Relaxed point defects in Sr2V2O7 (P-1)

Each is one defect in a periodic cell, named by the atoms that it adds and removes. Nearby atoms may have rearranged, and its site needn't be the most stable one. Unless it was free, the lattice is the bulk crystal's, which may come from another functional.

One interstitial Br atom (BrO56Sr16V16, net moment 1 μB), relaxed in r2SCAN with the lattice free:
89
Lattice="-6.9823 -7.2079 -0.0045 -7.1626 7.1617 -0.0308 8.0563 -12.1797 -12.8236" pbc="T T T"
O 0.342 -7.057 -12.492
O 0.408 -14.311 -12.399
O -1.184 -16.663 -12.235
O -3.901 -12.207 -12.17
O 3.129 -12.219 -12.203
O -1.297 -9.381 -12.228
V -5.004 -10.995 -11.71
V 2.092 -10.947 -11.71
V -0.634 -15.346 -11.362
V -0.7 -8.051 -11.402
Sr -1.668 -11.591 -11.14
Sr 5.339 -11.575 -11.081
Sr 2.635 -14.419 -10.877
O 0.809 -11.581 -10.824
Sr 2.546 -7.144 -10.761
O 0.734 -4.469 -10.801
O -1.884 -14.422 -10.688
O 2.963 -9.953 -10.706
O -4.163 -9.941 -10.737
O -1.957 -7.125 -10.723
O -6.8 -8.631 -10.111
O 0.276 -8.517 -10.121
O -3.083 -12.511 -9.211
O -3.378 -5.187 -9.219
O -1.404 -10.467 -8.665
O -1.571 -3.221 -8.688
Sr -5.881 -10.568 -8.474
Sr 1.24 -10.555 -8.472
O -4.21 -8.01 -8.521
O 2.876 -8.026 -8.438
O -6.171 -6.079 -8.294
O 0.968 -6.074 -8.267
Sr -8.689 -7.866 -8.182
Sr -1.609 -7.885 -8.157
V -2.481 -11.585 -7.963
V -2.681 -4.309 -7.986
V -5.341 -7.279 -7.5
V 1.735 -7.292 -7.431
O -3.75 -10.837 -7.167
O 0.596 -8.505 -7.058
O -3.862 -3.589 -7.051
O -6.462 -8.473 -7.036
O -1.741 -5.474 -6.985
O -8.765 -5.551 -6.88
O -4.397 -6.667 -6.061
O 2.668 -6.675 -5.991
O -6.515 -3.994 -5.9
O 0.498 -3.995 -5.89
O -2.264 -8.621 -5.771
O -2.262 -1.288 -5.759
V -7.726 -5.089 -5.455
V -0.757 -5.066 -5.542
O -0.262 -6.653 -5.151
V -3.511 -7.818 -4.982
V -3.557 -0.61 -4.935
Sr -4.028 -11.363 -4.76
O -7.032 -6.383 -4.705
Sr -4.332 -4.416 -4.664
Sr -7.251 -1.938 -4.486
O -1.733 -4.297 -4.394
O -8.72 -4.21 -4.384
Sr -0.194 -1.744 -4.415
O -4.588 -8.936 -4.265
O -4.561 -1.815 -4.247
O -2.942 -6.877 -3.737
O -2.992 0.342 -3.676
Br -6.158 1.26 -3.351
O -6.263 -3.798 -2.779
O -6.446 4.04 -2.392
O -1.97 -2.196 -2.151
O -4.121 2.558 -2.092
O -6.849 -7.627 -2.036
O -4.062 -5.113 -2
Sr -8.634 -5.013 -1.954
O -9.191 -2.368 -2.017
O -6.851 -1.085 -2.039
Sr -4.338 -0.784 -1.772
Sr -11.426 -0.658 -1.789
Sr -8.738 2.377 -1.841
V -5.36 -4.193 -1.416
V -5.417 3.321 -1.283
V -1.074 -1.178 -1.157
V -8.202 -1.368 -1.125
O -9.11 0.052 -0.777
O -2.181 0.022 -0.675
O -4.805 -2.863 -0.564
O -6.472 -5.139 -0.36
O -6.484 2.185 -0.328
O -4.8 4.519 -0.31
